Relaxed structures: I4/m Ba2CaWO6(112) on F-43m SiC(110)

1 cell of Ba2CaWO6(112) on 4 of SiC(110), with [11-1] along [1-10]; the film is strained by +3.8% and +3.8% in the plane and −2.4% along its normal. The learned potential PET-MAD placed the film on the substrate, for up to three pairs of terminations. DFT then relaxed up to 6 Å on each side of the interface, with the rest of the substrate held and the rest of the film rigid, and the same atoms of each slab alone.

The interface (14 Ba, 48 C, 7 Ca, 42 O, 48 Si and 7 W atoms), relaxed in r2SCAN+rVV10:
166
Lattice="6.1523 0 0 0 8.7007 0 0 0 51.2" pbc="T T F"
C 3.074 1.129 6.54
C 6.15 1.129 6.54
C 3.074 5.479 6.54
C 6.15 5.479 6.54
Si 1.534 1.952 6.778
Si 4.611 1.952 6.778
Si 1.534 6.303 6.778
Si 4.611 6.303 6.778
Si 3.075 0.003 8.009
Si 6.151 0.003 8.009
C 1.536 3.291 8.047
C 4.612 3.291 8.047
Si 3.075 4.353 8.009
Si 6.151 4.353 8.009
C 1.536 7.641 8.047
C 4.612 7.641 8.047
C 3.075 1.085 9.591
C 6.151 1.085 9.591
Si 1.537 2.173 9.618
Si 4.613 2.173 9.618
C 3.075 5.435 9.591
C 6.151 5.435 9.591
Si 1.537 6.523 9.618
Si 4.613 6.523 9.618
Si 3.075 0.003 11.132
Si 6.151 0.003 11.132
C 1.536 3.267 11.136
C 4.613 3.267 11.136
Si 3.075 4.353 11.132
Si 6.151 4.353 11.132
C 1.536 7.617 11.136
C 4.613 7.617 11.136
C 0 1.088 12.671
C 3.076 1.088 12.671
Si 1.538 2.175 12.671
Si 4.614 2.175 12.671
C 0 5.438 12.671
C 3.076 5.438 12.671
Si 1.538 6.526 12.671
Si 4.614 6.526 12.671
Si 0 0 14.209
Si 3.076 0 14.209
C 1.538 3.263 14.209
C 4.614 3.263 14.209
Si 0 4.35 14.209
Si 3.076 4.35 14.209
C 1.538 7.613 14.209
C 4.614 7.613 14.209
C 0 1.088 15.747
C 3.076 1.088 15.747
Si 1.538 2.175 15.747
Si 4.614 2.175 15.747
C 0 5.438 15.747
C 3.076 5.438 15.747
Si 1.538 6.526 15.747
Si 4.614 6.526 15.747
Si 0 0 17.285
Si 3.076 0 17.285
C 1.538 3.263 17.285
C 4.614 3.263 17.285
Si 0 4.35 17.285
Si 3.076 4.35 17.285
C 1.538 7.613 17.285
C 4.614 7.613 17.285
C 0 1.094 18.819
C 3.075 1.089 18.83
Si 1.539 2.18 18.831
Si 4.611 2.179 18.826
C 3.075 5.444 18.817
C 6.152 5.436 18.831
Si 1.535 6.528 18.828
Si 4.617 6.529 18.826
Si 3.074 4.343 20.332
Si 0.003 8.692 20.332
Si 3.073 0 20.374
C 1.536 3.258 20.373
C 4.611 3.257 20.364
Si 6.15 4.352 20.38
C 1.539 7.605 20.369
C 4.613 7.612 20.362
C 0.002 1.122 21.898
C 3.072 1.091 21.931
Si 4.602 2.169 21.932
C 3.076 5.469 21.898
C 6.145 5.453 21.925
Si 1.52 6.52 21.95
Si 4.622 6.528 21.93
Si 1.549 2.182 21.959
Si 3.089 4.105 23.126
Si 0 8.476 23.136
C 1.534 3.31 23.442
C 4.629 3.274 23.413
Si 6.146 4.314 23.427
C 1.528 7.635 23.442
C 4.604 7.635 23.425
Si 3.068 8.61 23.392
O 3.103 0.702 24.931
O 6.118 4.956 24.965
Ca 1.931 4.815 26.015
Ba 5.171 2.689 26.113
Ba 5.166 6.944 26.11
W 2.102 0.532 26.492
O 2.17 7.343 26.52
O 1.883 2.423 26.575
O 0.301 0.421 27.024
O 3.895 4.805 27.653
O 0.519 4.945 27.802
O 3.286 0.608 27.858
W 5.253 4.847 29.04
Ca 5.245 0.505 29.094
O 5.284 2.905 29.077
O 5.12 6.801 29.138
Ba 2.213 2.823 29.204
Ba 2.248 6.884 29.171
O 3.865 4.782 30.435
O 0.455 4.866 30.438
O 0.791 0.515 30.624
O 3.533 0.596 30.626
O 2.217 7.261 31.927
W 2.161 0.516 31.977
O 2.107 2.47 32.026
Ba 5.238 2.73 31.97
Ca 2.161 4.867 31.977
Ba 5.236 7.003 31.983
O 0.79 0.432 33.326
O 3.532 0.515 33.329
O 0.458 4.947 33.517
O 3.869 4.866 33.515
O 5.295 2.911 34.818
Ca 5.238 0.516 34.867
Ba 2.16 2.652 34.874
W 5.238 4.866 34.867
O 5.184 6.82 34.916
Ba 2.163 7.081 34.861
O 3.867 4.782 36.217
O 0.457 4.866 36.22
O 0.794 0.515 36.405
O 3.535 0.596 36.408
O 2.22 7.261 37.709
W 2.163 0.516 37.758
O 2.109 2.47 37.807
Ba 5.24 2.73 37.751
Ca 2.163 4.867 37.758
Ba 5.238 7.003 37.765
O 0.792 0.432 39.108
O 3.534 0.515 39.11
O 0.46 4.947 39.299
O 3.871 4.866 39.296
Ba 2.111 2.842 40.591
O 5.321 2.922 40.632
Ba 2.13 6.933 40.572
Ca 5.222 0.523 40.687
W 5.228 4.878 40.685
O 5.219 6.829 40.706
O 1.106 0.527 41.816
O 3.763 4.817 41.865
O 0.416 4.878 42.083
O 3.992 0.548 42.833
W 2.114 0.527 43.313
O 2.314 7.3 43.337
O 2.272 2.451 43.37
Ba 5.304 2.829 43.627
Ba 5.297 6.947 43.622
Ca 2.481 4.88 43.684
O 4.445 4.884 44.613
O 0.948 0.501 44.665

The strained slab of I4/m Ba2CaWO6(112) alone (14 Ba, 7 Ca, 42 O and 7 W atoms), relaxed in r2SCAN+rVV10:
70
Lattice="6.1523 0 0 0 8.7007 0 0 0 33.6" pbc="T T F"
O 3.287 0.545 6.994
O 5.997 4.863 7.076
Ba 5.136 2.804 8.043
Ca 1.8 4.868 7.978
Ba 5.139 6.92 8.045
O 1.988 7.298 8.325
W 2.15 0.521 8.363
O 1.959 2.449 8.354
O 0.265 0.506 8.824
O 3.872 4.869 9.585
O 0.524 4.931 9.808
O 3.172 0.519 9.854
Ca 5.216 0.526 10.975
O 5.214 2.917 10.963
W 5.21 4.87 10.981
O 5.112 6.829 11.035
Ba 2.165 2.817 11.103
Ba 2.183 6.909 11.085
O 3.824 4.799 12.369
O 0.414 4.883 12.371
O 0.75 0.532 12.557
O 3.491 0.613 12.56
W 2.12 0.533 13.91
Ba 5.197 2.747 13.903
Ca 2.12 4.884 13.91
Ba 5.194 7.02 13.916
O 2.176 7.278 13.861
O 2.066 2.487 13.959
O 0.749 0.449 15.259
O 3.491 0.532 15.262
O 3.827 4.883 15.448
O 0.416 4.963 15.45
Ca 5.197 0.533 16.801
Ba 2.119 2.669 16.807
O 5.253 2.928 16.751
W 5.197 4.883 16.801
O 5.143 6.837 16.85
Ba 2.121 7.098 16.794
O 3.826 4.799 18.15
O 0.416 4.883 18.153
O 0.752 0.532 18.339
O 3.494 0.613 18.341
O 2.179 7.278 19.642
W 2.122 0.533 19.692
O 2.068 2.487 19.741
Ba 5.199 2.747 19.685
Ca 2.122 4.884 19.692
Ba 5.197 7.02 19.698
O 0.751 0.449 21.041
O 3.493 0.532 21.044
O 3.829 4.883 21.23
O 0.418 4.963 21.232
Ba 2.069 2.859 22.524
Ba 2.089 6.95 22.506
Ca 5.181 0.54 22.62
O 5.28 2.939 22.565
W 5.187 4.895 22.618
O 5.178 6.846 22.639
O 1.065 0.544 23.75
O 3.721 4.834 23.799
O 0.375 4.896 24.017
O 3.951 0.565 24.767
W 2.073 0.544 25.246
O 2.231 2.468 25.304
O 2.273 7.317 25.27
Ba 5.263 2.846 25.56
Ca 2.44 4.897 25.618
Ba 5.256 6.964 25.556
O 4.403 4.901 26.547
O 0.907 0.518 26.598

The interface (14 Ba, 48 C, 7 Ca, 42 O, 48 Si and 7 W atoms), relaxed in r2SCAN+rVV10:
166
Lattice="6.1523 0 0 0 8.7007 0 0 0 51.2" pbc="T T F"
C 3.074 1.129 6.542
C 6.15 1.129 6.542
C 3.074 5.479 6.542
C 6.15 5.479 6.542
Si 1.534 1.952 6.779
Si 4.611 1.952 6.779
Si 1.534 6.303 6.779
Si 4.611 6.303 6.779
Si 3.075 0.003 8.011
Si 6.151 0.003 8.011
C 1.536 3.291 8.049
C 4.612 3.291 8.049
Si 3.075 4.353 8.011
Si 6.151 4.353 8.011
C 1.536 7.641 8.049
C 4.612 7.641 8.049
C 3.075 1.085 9.593
C 6.151 1.085 9.593
Si 1.537 2.173 9.619
Si 4.613 2.173 9.619
C 3.075 5.435 9.593
C 6.151 5.435 9.593
Si 1.537 6.523 9.619
Si 4.613 6.523 9.619
Si 3.075 0.003 11.134
Si 6.151 0.003 11.134
C 1.536 3.267 11.138
C 4.613 3.267 11.138
Si 3.075 4.353 11.134
Si 6.151 4.353 11.134
C 1.536 7.617 11.138
C 4.613 7.617 11.138
C 0 1.088 12.672
C 3.076 1.088 12.672
Si 1.538 2.175 12.672
Si 4.614 2.175 12.672
C 0 5.438 12.672
C 3.076 5.438 12.672
Si 1.538 6.526 12.672
Si 4.614 6.526 12.672
Si 0 0 14.21
Si 3.076 0 14.21
C 1.538 3.263 14.21
C 4.614 3.263 14.21
Si 0 4.35 14.21
Si 3.076 4.35 14.21
C 1.538 7.613 14.21
C 4.614 7.613 14.21
C 0 1.088 15.749
C 3.076 1.088 15.749
Si 1.538 2.175 15.749
Si 4.614 2.175 15.749
C 0 5.438 15.749
C 3.076 5.438 15.749
Si 1.538 6.526 15.749
Si 4.614 6.526 15.749
Si 0 0 17.287
Si 3.076 0 17.287
C 1.538 3.263 17.287
C 4.614 3.263 17.287
Si 0 4.35 17.287
Si 3.076 4.35 17.287
C 1.538 7.613 17.287
C 4.614 7.613 17.287
C 3.077 1.091 18.816
C 6.151 1.091 18.816
Si 1.538 2.188 18.825
Si 4.614 2.191 18.834
C 0.001 5.44 18.833
C 3.075 5.44 18.833
Si 1.538 6.519 18.834
Si 4.614 6.514 18.828
C 1.538 3.283 20.344
Si 3.08 8.672 20.321
Si 6.148 8.672 20.322
C 4.614 3.292 20.362
Si 0.003 4.37 20.391
Si 3.072 4.37 20.389
C 1.538 7.585 20.394
C 4.614 7.575 20.383
C 3.087 1.136 21.81
C 6.14 1.137 21.809
Si 1.538 2.183 21.877
Si 4.613 2.217 21.915
C 0.005 5.426 22.008
C 3.071 5.427 22.005
Si 1.538 6.503 22.012
Si 4.614 6.486 21.987
Si 3.077 8.601 23.116
Si 6.151 8.603 23.116
C 1.538 3.143 23.388
C 4.612 3.207 23.45
C 4.614 7.739 23.45
Si 0.031 4.155 23.465
Si 3.043 4.16 23.462
C 1.538 7.768 23.468
O 0.131 4.948 24.967
O 2.942 4.977 24.953
Ca 1.545 0.603 26.106
Ba 4.639 6.844 26.142
Ba 4.602 2.929 26.282
W 1.547 4.954 26.365
O 1.605 3.04 26.472
O 1.489 6.856 26.491
O 3.269 0.589 27.621
O 5.98 0.671 27.625
O 0.112 4.888 27.601
O 2.989 4.985 27.592
W 4.622 0.581 29.018
O 4.685 7.356 29.049
O 4.564 2.529 29.133
Ba 1.533 2.748 29.107
Ca 4.622 4.952 29.141
Ba 1.546 7.133 29.12
O 3.252 0.516 30.398
O 5.994 0.6 30.401
O 0.178 4.95 30.587
O 2.919 5.031 30.589
Ca 1.547 0.601 31.939
Ba 4.622 2.737 31.946
O 1.604 2.995 31.89
W 1.548 4.95 31.94
Ba 4.624 7.165 31.933
O 1.493 6.904 31.988
O 0.176 4.867 33.289
O 2.919 4.95 33.292
O 3.255 0.6 33.477
O 5.996 0.68 33.48
W 4.625 0.6 34.83
Ba 1.549 2.815 34.823
Ca 4.624 4.951 34.83
Ba 1.547 7.087 34.837
O 4.681 7.346 34.781
O 4.571 2.554 34.879
O 3.254 0.516 36.18
O 5.996 0.6 36.182
O 0.18 4.95 36.368
O 2.921 5.031 36.371
Ca 1.549 0.601 37.721
Ba 4.624 2.737 37.727
O 1.606 2.995 37.672
W 1.55 4.95 37.721
Ba 4.626 7.165 37.714
O 1.496 6.904 37.77
O 0.179 4.867 39.071
O 2.921 4.95 39.073
O 3.257 0.6 39.259
O 5.998 0.68 39.262
Ca 4.629 4.955 40.535
W 4.628 0.609 40.609
O 4.554 2.551 40.64
Ba 1.557 2.945 40.634
Ba 1.555 6.964 40.641
O 4.69 7.361 40.564
O 3.299 0.517 42.041
O 5.956 0.633 42.038
O 0.162 4.937 42.056
O 2.952 5.009 42.057
Ca 1.552 0.607 43.319
O 1.617 2.979 43.382
Ba 4.606 3.138 43.366
Ba 4.639 6.792 43.352
O 1.489 6.932 43.415
W 1.548 4.961 43.616
O 0.082 4.91 44.672
O 3.015 4.986 44.673

The strained slab of I4/m Ba2CaWO6(112) alone (14 Ba, 7 Ca, 42 O and 7 W atoms), relaxed in r2SCAN+rVV10:
70
Lattice="6.1523 0 0 0 8.7007 0 0 0 33.6" pbc="T T F"
O 0.085 4.929 6.955
O 3.004 5.003 6.957
W 1.545 4.959 8.017
O 1.599 2.987 8.234
Ca 1.543 0.614 8.309
Ba 4.609 3.127 8.296
Ba 4.641 6.786 8.284
O 1.483 6.935 8.253
O 3.289 0.582 9.594
O 5.95 0.686 9.593
O 0.136 4.919 9.578
O 2.942 4.982 9.581
W 4.619 0.607 11.03
Ba 1.545 2.956 10.99
Ba 1.543 6.979 10.996
O 4.685 7.364 11.003
O 4.556 2.557 11.068
Ca 4.619 4.965 11.104
O 3.248 0.535 12.368
O 5.99 0.619 12.371
O 0.174 4.969 12.557
O 2.916 5.05 12.559
Ca 1.544 0.62 13.909
Ba 4.619 2.756 13.916
O 1.601 3.014 13.86
W 1.544 4.969 13.91
Ba 4.621 7.184 13.903
O 1.49 6.923 13.958
O 0.173 4.886 15.259
O 2.915 4.969 15.262
O 3.252 0.619 15.447
O 5.993 0.7 15.45
W 4.622 0.619 16.8
O 4.567 2.573 16.849
Ba 1.546 2.834 16.793
Ca 4.621 4.97 16.8
Ba 1.544 7.106 16.807
O 4.678 7.365 16.751
O 3.25 0.535 18.15
O 5.993 0.619 18.152
O 0.176 4.969 18.338
O 2.918 5.05 18.341
O 1.603 3.014 19.642
Ca 1.546 0.62 19.691
Ba 4.621 2.756 19.698
W 1.547 4.969 19.691
O 1.492 6.923 19.74
Ba 4.623 7.184 19.684
O 0.175 4.886 21.041
O 2.918 4.969 21.043
O 3.254 0.619 21.229
O 5.995 0.7 21.232
Ca 4.626 4.974 22.505
O 4.686 7.38 22.534
W 4.625 0.628 22.579
O 4.551 2.57 22.61
Ba 1.554 2.964 22.604
Ba 1.552 6.983 22.611
O 3.295 0.536 24.011
O 5.953 0.652 24.008
O 0.159 4.956 24.026
O 2.949 5.028 24.027
Ca 1.549 0.626 25.289
Ba 4.603 3.157 25.336
Ba 4.635 6.811 25.322
O 1.613 2.998 25.352
O 1.486 6.951 25.385
W 1.544 4.98 25.586
O 0.079 4.929 26.642
O 3.012 5.005 26.643
